Relaxed crystal structures

TiVMoSe5 (Pmn21), relaxed in r2SCAN+rVV10:
{"group": "Pmn2_1", "cell": {"a": 3.431, "b": 6.054, "c": 31.496}, "sites": [["Ti", "2a", 0, 0.2217, 0], ["Ti", "2a", 0, 0.2747, 0.4985], ["V", "2a", 0, 0.2386, 0.8917], ["V", "2a", 0, 0.2926, 0.3937], ["Mo", "2a", 0, 0.6701, 0.7005], ["Mo", "2a", 0, 0.9512, 0.1954], ["Se", "2a", 0, 0.2265, 0.2554], ["Se", "2a", 0, 0.2801, 0.7405], ["Se", "2a", 0, 0.5508, 0.9473], ["Se", "2a", 0, 0.5612, 0.155], ["Se", "2a", 0, 0.6068, 0.5481], ["Se", "2a", 0, 0.6119, 0.3442], ["Se", "2a", 0, 0.8891, 0.0475], ["Se", "2a", 0, 0.8895, 0.8506], ["Se", "2a", 0, 0.9423, 0.4467], ["Se", "2a", 0, 0.9455, 0.6405]]}

TiVMoSe5 (P21/m), relaxed in r2SCAN+rVV10:
{"group": "P2_1/m", "cell": {"a": 5.996, "b": 3.434, "c": 31.392, "beta": 90.31}, "sites": [["V", "2e", 0.7919, 0.25, 0.9984], ["V", "2e", 0.7357, 0.25, 0.0967], ["Ti", "2e", 0.7366, 0.25, 0.1987], ["Ti", "2e", 0.2509, 0.75, 0.1987], ["Mo", "2e", 0.0801, 0.25, 0.3978], ["Mo", "2e", 0.5801, 0.75, 0.3978], ["Se", "2e", 0.0888, 0.25, 0.0534], ["Se", "2e", 0.5762, 0.75, 0.0452], ["Se", "2e", 0.4048, 0.25, 0.1471], ["Se", "2e", 0.9125, 0.75, 0.1475], ["Se", "2e", 0.0765, 0.25, 0.2468], ["Se", "2e", 0.5774, 0.75, 0.2486], ["Se", "2e", 0.4113, 0.25, 0.3465], ["Se", "2e", 0.9118, 0.75, 0.3465], ["Se", "2e", 0.4145, 0.25, 0.4491], ["Se", "2e", 0.9144, 0.75, 0.4492]]}

TiVMoSe5 (P-3), relaxed in r2SCAN+rVV10:
{"group": "P-3", "cell": {"a": 6.428, "c": 37.398}, "sites": [["V", "2d", "1/3", "2/3", 0], ["Ti", "2c", 0, 0, 0.0801], ["V", "2d", "1/3", "2/3", 0.0795], ["V", "2d", "2/3", "1/3", 0.0795], ["V", "2c", 0, 0, 0.1578], ["Ti", "2c", 0, 0, 0.2377], ["Ti", "2d", "1/3", "2/3", 0.2375], ["Ti", "2d", "2/3", "1/3", 0.2368], ["Se", "6g", 0.332, 0, 0.0389], ["Se", "6g", 0.6719, -0.0001, 0.1177], ["Se", "6g", 0.3341, -0.0006, 0.1969], ["Se", "6g", 0.6653, 0.0016, 0.2754], ["Mo", "2d", "1/3", "2/3", 0.4113], ["Mo", "6g", 0.8341, 0.6664, 0.4113], ["Se", "2d", "2/3", "1/3", 0.366], ["Se", "6g", 0.1651, 0.3332, 0.3662], ["Se", "2d", "2/3", "1/3", 0.4565], ["Se", "6g", 0.166, 0.3333, 0.4565]]}

TiVMoSe5 (P-1), relaxed in r2SCAN+rVV10:
{"group": "P-1", "cell": {"a": 7.006, "b": 7.045, "c": 14.06, "alpha": 86.5, "beta": 75.7, "gamma": 74.71}, "sites": [["Ti", "2i", 0.0744, 0.1018, 0.0934], ["Ti", "2i", 0.1428, 0.3111, 0.3104], ["V", "2i", 0.0892, 0.7086, 0.2068], ["V", "2i", 0.4568, 0.9076, 0.9119], ["Mo", "2i", 0.301, 0.5052, 0.5016], ["Mo", "2i", 0.369, 0.669, 0.6716], ["Se", "2i", 0.0172, 0.6338, 0.3927], ["Se", "2i", 0.0847, 0.562, 0.81], ["Se", "2i", 0.124, 0.8463, 0.5768], ["Se", "2i", 0.1764, 0.7633, 0.0194], ["Se", "2i", 0.2315, 0.9938, 0.7858], ["Se", "2i", 0.2782, 0.9704, 0.2185], ["Se", "2i", 0.3218, 0.2502, 0.9773], ["Se", "2i", 0.3753, 0.1629, 0.4254], ["Se", "2i", 0.4236, 0.4244, 0.1894], ["Se", "2i", 0.4864, 0.3204, 0.6222]]}
